Relaxed structures: Fm-3m PbTe(110) on R-3m CaCN2(01-12)

2 cells of PbTe(110) on 3 of CaCN2(01-12), with [001] along [20-2-1]; the film is strained by +1.2% and −2.4% in the plane and +0.9% along its normal. The learned potential PET-MAD placed the film on the substrate, for up to three pairs of terminations. DFT then relaxed up to 6 Å on each side of the interface, with the rest of the substrate held and the rest of the film rigid, and the same atoms of each slab alone.

The interface (21 C, 21 Ca, 42 N, 20 Pb and 20 Te atoms), relaxed in r2SCAN+rVV10:
124
Lattice="3.6669 5.3789 0 -7.3338 5.3789 0 0 0 56" pbc="T T F"
N -1.832 1.681 7.037
N -5.499 7.06 7.037
N -1.832 7.06 7.037
C -5.498 5.9 7.402
C -1.831 5.9 7.402
C 1.836 5.9 7.402
Ca -3.663 3.148 7.479
Ca 0.003 3.148 7.479
Ca -3.663 8.527 7.479
N -5.497 4.724 7.792
N -1.83 4.724 7.792
N 1.837 4.724 7.792
N -3.667 2.966 9.879
N 0 2.966 9.879
N -3.667 8.344 9.879
C 0 1.831 10.34
Ca -5.499 4.524 10.299
Ca -1.832 4.524 10.299
Ca 1.835 4.524 10.299
C -3.667 7.21 10.34
C 0 7.21 10.34
N 0.001 0.696 10.801
N -3.666 6.075 10.801
N 0.001 6.075 10.801
N -5.5 4.2 12.759
N -1.833 4.2 12.759
N 1.834 4.2 12.759
Ca 0 0.379 13.243
C -1.833 3.069 13.243
C 1.834 3.069 13.243
Ca -3.667 5.758 13.243
Ca 0 5.758 13.243
C -1.833 8.448 13.243
N -1.833 1.938 13.727
N -5.5 7.317 13.727
N -1.833 7.317 13.727
N 0 0.071 15.678
N -3.667 5.449 15.678
N 0 5.449 15.678
Ca -1.833 1.629 16.163
C -3.667 4.319 16.163
C 0 4.319 16.163
Ca -5.5 7.008 16.163
Ca -1.833 7.008 16.163
C -3.667 9.697 16.163
N -3.667 3.188 16.647
N 0 3.188 16.647
N -3.667 8.567 16.647
N -5.5 6.699 18.598
N -1.833 6.699 18.598
N 1.833 6.699 18.598
Ca -3.667 2.879 19.082
Ca 0 2.879 19.082
C -5.5 5.569 19.082
C -1.833 5.569 19.082
C 1.834 5.569 19.082
Ca -3.667 8.258 19.082
N -5.5 4.438 19.566
N -1.833 4.438 19.566
N 1.833 4.438 19.566
N 0.006 2.584 21.525
N -3.664 7.944 21.533
N -0.002 7.989 21.512
C 0 6.839 21.933
C 0.01 1.442 21.972
Ca -5.506 4.139 22.009
Ca -1.833 4.143 21.984
Ca 1.848 4.129 22.008
C -3.666 6.811 22.008
N 0.014 0.302 22.425
N -0.002 5.691 22.361
N -3.663 5.68 22.482
N -1.771 4.012 24.432
N 1.827 4.009 24.52
N -1.889 9.233 24.498
C -1.817 2.814 24.73
Ca 0.007 5.555 24.736
C 1.886 2.8 24.785
Ca 0.007 0.199 24.87
Ca -3.675 5.399 24.924
N -1.868 1.633 25.003
C -1.89 8.11 24.983
N -5.395 6.997 25.06
N -1.883 6.97 25.458
Te -3.516 3.882 27.953
Pb -1.58 6.739 28.048
Te 0.026 0.964 28.091
Pb 1.773 3.46 28.108
Pb -1.76 2.402 30.197
Te 0.14 5.016 30.227
Pb -5.379 5.094 30.166
Te -3.581 7.807 30.213
Te 0.099 1.051 32.625
Te -3.568 3.74 32.625
Pb 1.932 3.74 32.625
Pb -1.735 6.43 32.625
Pb -1.735 2.395 34.946
Pb -5.402 5.085 34.946
Te 0.099 5.085 34.946
Te -3.568 7.774 34.946
Te 0.099 1.051 37.267
Te -3.568 3.74 37.267
Pb 1.932 3.74 37.267
Pb -1.735 6.43 37.267
Pb -1.735 2.395 39.589
Pb -5.402 5.085 39.589
Te 0.099 5.085 39.589
Te -3.568 7.774 39.589
Te 0.099 1.051 41.91
Te -3.568 3.74 41.91
Pb 1.932 3.74 41.91
Pb -1.735 6.43 41.91
Pb -1.735 2.395 44.232
Pb -5.402 5.085 44.232
Te 0.099 5.085 44.232
Te -3.568 7.774 44.232
Te 0.097 1.048 46.683
Te -3.57 3.737 46.683
Pb 1.933 3.739 46.799
Pb -1.734 6.428 46.799
Pb -1.728 2.411 48.752
Pb -5.394 5.101 48.752
Te 0.096 5.08 48.913
Te -3.571 7.77 48.913

The strained slab of Fm-3m PbTe(110) alone (20 Pb and 20 Te atoms), relaxed in r2SCAN+rVV10:
40
Lattice="3.6669 5.3789 0 -7.3338 5.3789 0 0 0 34.56" pbc="T T F"
Te 0.112 1.066 6.804
Te -3.566 3.718 6.8
Pb 1.829 3.563 6.955
Pb -1.618 6.602 6.956
Pb -1.728 2.392 8.927
Pb -5.39 5.082 8.924
Te 0.105 5.08 9.019
Te -3.558 7.771 9.038
Te 0.107 1.048 11.471
Te -3.559 3.738 11.471
Pb 1.941 3.738 11.471
Pb -1.726 6.427 11.471
Pb -1.726 2.393 13.793
Pb -5.393 5.083 13.793
Te 0.107 5.083 13.793
Te -3.559 7.772 13.793
Te 0.107 1.048 16.114
Te -3.559 3.738 16.114
Pb 1.941 3.738 16.114
Pb -1.726 6.427 16.114
Pb -1.726 2.393 18.435
Pb -5.393 5.083 18.435
Te 0.107 5.083 18.435
Te -3.559 7.772 18.435
Te 0.107 1.048 20.757
Te -3.559 3.738 20.757
Pb 1.941 3.738 20.757
Pb -1.726 6.427 20.757
Pb -1.726 2.393 23.078
Pb -5.393 5.083 23.078
Te 0.107 5.083 23.078
Te -3.559 7.772 23.078
Te 0.105 1.046 25.53
Te -3.562 3.735 25.53
Pb 1.941 3.737 25.645
Pb -1.726 6.426 25.645
Pb -1.719 2.409 27.598
Pb -5.386 5.098 27.598
Te 0.105 5.078 27.76
Te -3.562 7.768 27.76
